Relaxed structures from a DFT study of randomly placed Cl atoms on N sites in W2N (I41/amd); 6.2 per 100 lattice sites, or 19% of the N sites

They can include metastable forms, forms that only their symmetry keeps from distorting, and reference structures, such as a clean host or a free molecule. Many lattices were held, and may come from another functional. Learned potentials proposed many of the starting structures, and made any amorphous part.

A periodic cell (12 Cl, 52 N and 128 W atoms), relaxed in PBEsol with the lattice free:
192
Lattice="-8.5321 -4.7031 8.5625 -8.3518 4.5475 -8.4557 -0.0678 -12.765 -7.8913" pbc="T T T"
N -8.447 -6.107 -14.407
W -8.469 -8.169 -14.242
W -6.413 -8.346 -12.56
W -10.625 -8.331 -12.435
W -8.505 -6.155 -12.231
N -6.356 -6.207 -12.206
W -8.397 -1.993 -12.178
N -10.618 -6.172 -12.074
W -8.528 -10.524 -11.999
N -6.382 -8.403 -10.494
W -8.471 -8.269 -10.451
W -8.508 -4.056 -10.468
W -4.315 -8.329 -10.366
W -6.342 -10.533 -10.273
N -10.56 -8.389 -10.316
W -10.677 -10.617 -10.17
W -12.612 -8.414 -10.156
N -6.4 -4.246 -10.199
N -10.599 -4.137 -10.208
W -6.314 -6.316 -10.068
W -6.461 -2.195 -10.014
W -10.634 -6.296 -9.942
W -8.439 -10.468 -8.647
W -4.285 -10.47 -8.594
Cl -8.302 0.391 -8.649
W -8.358 2.774 -8.636
N -8.503 -8.423 -8.388
W -8.465 -6.342 -8.373
N -8.445 -4.206 -8.357
W -6.367 -8.383 -8.344
N -4.228 -8.429 -8.288
N -8.5 -12.482 -8.248
W -10.666 -8.528 -8.193
W -4.219 -6.369 -8.161
N -4.239 -4.123 -8.158
W -10.525 0.12 -8.241
W -8.43 -2.175 -8.117
N -4.318 -12.523 -8.012
W -2.103 -8.476 -7.992
W -10.509 -4.225 -8.029
W -6.323 -4.186 -8.043
W -12.621 -10.653 -7.918
W -12.727 -6.621 -7.869
W -14.769 -12.872 -7.756
W -2.249 -12.713 -7.801
W -6.399 -12.578 -7.841
N -12.665 -12.789 -7.671
W -6.214 -0.151 -7.693
W -10.56 -12.851 -7.642
W -14.732 -8.659 -7.516
N -12.609 -8.641 -7.424
W -10.515 2.536 -6.641
W -10.453 -6.42 -6.472
W -6.4 -6.322 -6.534
Cl -8.296 1.871 -6.401
Cl -8.57 -10.274 -6.34
Cl -4.468 -10.272 -6.337
N -8.427 -6.477 -6.279
N -12.687 -2.492 -6.261
W -10.665 -2.116 -6.273
W -8.471 -4.278 -6.236
W -6.34 -2.19 -6.195
N -4.248 -2.178 -6.192
N -4.367 -6.616 -6.031
W -2.237 -6.41 -6.004
W -4.314 -4.264 -6.018
W -14.767 -6.625 -5.86
N -8.505 -2.29 -5.888
W -8.675 -0.298 -5.867
W -4.283 -12.863 -5.758
N -12.678 -10.871 -5.762
W -14.792 -10.808 -5.81
W -2.207 -10.735 -5.777
N -12.507 -6.625 -5.651
W -12.403 -4.513 -5.737
W -12.696 -12.998 -5.536
W -8.603 -12.903 -5.479
W -10.637 -11.022 -5.506
W -6.512 -11.176 -5.368
W -12.646 -8.707 -5.384
W -7.862 -8.332 -5.329
W -5.069 -8.422 -5.151
N -6.285 2.336 -4.534
W -6.202 0.221 -4.399
N -10.531 2.319 -4.433
W -14.688 -3.856 -4.299
Cl -10.167 -6.227 -4.186
Cl -6.627 -6.088 -4.191
W -2.169 -4.09 -4.176
W -10.687 0.162 -4.174
W -12.639 -1.993 -4.111
N -10.515 -1.959 -4.056
W -4.154 -1.962 -4.087
N -6.35 -1.869 -4.099
W -4.064 -6.143 -3.958
W -2.161 -8.564 -3.945
N -2.057 -6.266 -3.858
W -10.65 -3.977 -3.853
W -6.068 -3.884 -3.939
W -14.813 -8.846 -3.755
W -10.614 -13.133 -3.725
W -8.418 -2.292 -3.73
W -4.37 -15.043 -3.595
W -12.727 -10.912 -3.586
Cl -14.571 -6.065 -3.64
W -6.462 -13.23 -3.487
W -4.347 -10.967 -3.543
W -10.534 -8.929 -3.466
W -12.366 -6.825 -3.445
W -8.578 -11.137 -3.324
N -10.657 -10.995 -3.339
W -8.454 -15.127 -3.17
N -6.445 -11.153 -3.22
W -6.601 -9.131 -3.223
W -8.404 -7.105 -2.955
W -8.417 0.102 -2.461
W -4.27 -8.181 -2.413
N -6.318 0.079 -2.259
W -4.202 0.096 -2.333
W -12.491 -4.036 -2.051
W -4.043 -4.03 -2.115
W -14.693 -2.012 -2.064
N -2.101 0.057 -2.065
N -1.971 -4.28 -1.976
W -2.065 -2.038 -1.989
W -6.268 -1.943 -1.973
N -10.592 -4.918 -1.899
W -10.576 -1.981 -1.924
W -12.596 0.103 -1.915
N -10.503 0.092 -1.946
Cl -6.239 -4.91 -1.807
W -8.662 -4.19 -1.801
W -12.794 -8.828 -1.733
W -2.086 -6.464 -1.722
N -10.712 -13.151 -1.583
W -10.657 -15.267 -1.538
Cl -14.715 -4.491 -1.502
W -8.613 -13.111 -1.373
W -8.667 -9.078 -1.381
N -6.411 -13.121 -1.26
N -10.786 -9.006 -1.344
W -10.638 -6.895 -1.336
W -10.651 -11.088 -1.233
W -6.361 -15.094 -1.145
W -6.534 -11.124 -1.084
N -6.624 -9.112 -1.093
W -6.501 -7.124 -1.101
W -8.298 -1.805 -0.273
W -4.243 -2.031 -0.135
Cl -4.408 -8.63 -0.049
N -4.301 -4.172 0.021
W -12.583 -2.177 -0.02
W -4.116 -6.252 0.198
W -10.609 -4.537 0.175
N -12.716 -4.404 0.154
N -8.553 -3.832 0.214
W -8.582 -6.82 0.346
W -12.787 -6.63 0.302
W -6.506 -4.194 0.39
W -8.551 -15.226 0.471
W -8.592 -11.105 0.642
N -8.616 -17.24 0.699
N -8.585 -8.884 0.736
N -8.528 -13.17 0.824
W -10.702 -9.023 0.789
W -6.502 -9.161 0.95
W -6.265 -1.913 1.75
W -10.652 -2.196 1.918
W -14.658 -2.145 1.858
W -6.324 -6.597 2.005
W -8.745 -4.781 2.118
N -4.199 -2.19 2.073
W -4.148 -4.307 2.164
N -12.657 -2.435 2.188
W -10.689 -6.659 2.266
N -8.534 -6.815 2.438
W -12.572 -4.533 2.359
Cl -8.418 -2.462 2.411
N -8.585 -11.129 2.755
W -8.591 -8.976 2.811
W -8.536 -13.243 2.922
W -6.343 -4.397 3.391
N -6.343 -2.399 3.767
N -6.421 -6.345 4.184
N -10.479 -2.436 4.171
W -10.602 -4.504 4.334
W -12.666 -2.49 4.35
N -10.615 -6.653 4.409
W -8.507 -6.597 4.525
Cl -6.368 -4.354 5.664
W -8.488 -8.612 6.029
W -8.538 -4.508 6.463
